Relaxed structures: Fm-3m LaS(100) on Im-3m Fe(100)

1 cell of LaS(100) on 2 of Fe(100), with [01-1] along [01-1]; the film is strained by −2.7% and −2.7% in the plane and +0.9% along its normal. The learned potential PET-MAD placed the film on the substrate, for up to three pairs of terminations. DFT then relaxed up to 6 Å on each side of the interface, with the rest of the substrate held and the rest of the film rigid, and the same atoms of each slab alone.

The interface (18 Fe, 4 La and 4 S atoms), relaxed in r2SCAN+rVV10:
26
Lattice="2.855 2.855 0 -2.855 2.855 0 0 0 35.84" pbc="T T F"
Fe 0 0 6.639
Fe 0 2.855 6.639
Fe -1.427 1.427 8.067
Fe 1.427 1.427 8.067
Fe 0 0 9.495
Fe 0 2.855 9.495
Fe -1.427 1.427 10.922
Fe 1.427 1.427 10.922
Fe 0 0 12.349
Fe 0 2.855 12.349
Fe -1.427 1.427 13.767
Fe -1.427 4.282 13.757
Fe -2.854 2.854 15.201
Fe 0.001 2.854 15.201
Fe -1.426 1.427 16.597
Fe -1.426 4.281 16.635
Fe -2.853 2.853 18.025
Fe 0.002 2.853 18.026
S -1.425 1.425 19.45
La -1.425 4.28 20.286
La -1.42 1.424 23.224
S -1.419 4.279 23.198
S -1.42 1.425 26.096
La -1.418 4.28 26.103
La -1.42 1.426 28.929
S -1.42 4.281 29.193

The strained slab of Fm-3m LaS(100) alone (4 La and 4 S atoms), relaxed in r2SCAN+rVV10:
8
Lattice="2.855 2.855 0 -2.855 2.855 0 0 0 22.4" pbc="T T F"
S -1.422 1.434 6.66
La 1.433 1.434 6.952
La -1.42 1.432 9.748
S -1.42 4.287 9.761
S -1.42 1.429 12.663
La -1.418 4.284 12.669
La -1.421 1.431 15.496
S -1.42 4.286 15.76
